Relaxed crystal structures

LaBiOSe2 (P21/m), relaxed in r2SCAN+rVV10:
{"group": "P2_1/m", "cell": {"a": 4.125, "b": 4.123, "c": 14.643, "beta": 89.38}, "sites": [["La", "2e", 0.2469, 0.25, 0.0828], ["Bi", "2e", 0.2637, 0.25, 0.6328], ["Se", "2e", 0.2533, 0.25, 0.398], ["Se", "2e", 0.2574, 0.25, 0.8123], ["O", "2e", 0.7501, 0.25, 0]]}

LaBiOSe2 (P-3m1), relaxed in r2SCAN+rVV10:
{"group": "P-3m1", "cell": {"a": 4.102, "c": 17.23}, "sites": [["O", "2d", "1/3", "2/3", 0.0513], ["La", "2d", "1/3", "2/3", 0.9126], ["Se", "2c", 0, 0, 0.2066], ["Bi", "2d", "1/3", "2/3", 0.3209], ["Se", "2d", "1/3", "2/3", 0.5884]]}

Bi2Si2O5 (C2), relaxed in r2SCAN+rVV10:
{"group": "C2", "cell": {"a": 8.698, "b": 4.65, "c": 8.122, "beta": 102.39}, "sites": [["Bi", "4c", 0.1753, 0, 0.3857], ["Si", "4c", 0.3467, 0.021, 0.0718], ["O", "4c", 0.3744, -0.0544, 0.2697], ["O", "4c", 0.1927, 0.8601, -0.0396], ["O", "2a", 0, 0.4364, 0]]}

YBiOSe2 (P-3m1), relaxed in r2SCAN+rVV10:
{"group": "P-3m1", "cell": {"a": 3.958, "c": 17.017}, "sites": [["O", "2d", "1/3", "2/3", 0.0495], ["Y", "2d", "1/3", "2/3", 0.919], ["Se", "2c", 0, 0, 0.1943], ["Bi", "2d", "1/3", "2/3", 0.3135], ["Se", "2d", "1/3", "2/3", 0.5904]]}

LaBiOSe2 (R-3m), relaxed in r2SCAN+rVV10:
{"group": "R-3m", "cell": {"a": 4.105, "c": 51.126}, "sites": [["O", "6c", 0, 0, 0.3506], ["La", "6c", 0, 0, 0.6961], ["Se", "6c", 0, 0, 0.0696], ["Bi", "6c", 0, 0, 0.4414], ["Se", "6c", 0, 0, 0.8053]]}

Bi2Cd2Se5 (P-3m1), relaxed in r2SCAN+rVV10:
{"group": "P-3m1", "cell": {"a": 4.274, "c": 16.392}, "sites": [["Se", "1a", 0, 0, 0], ["Bi", "2d", "1/3", "2/3", 0.1148], ["Se", "2d", "1/3", "2/3", 0.7951], ["Cd", "2d", "1/3", "2/3", 0.5642], ["Se", "2d", "1/3", "2/3", 0.3871]]}
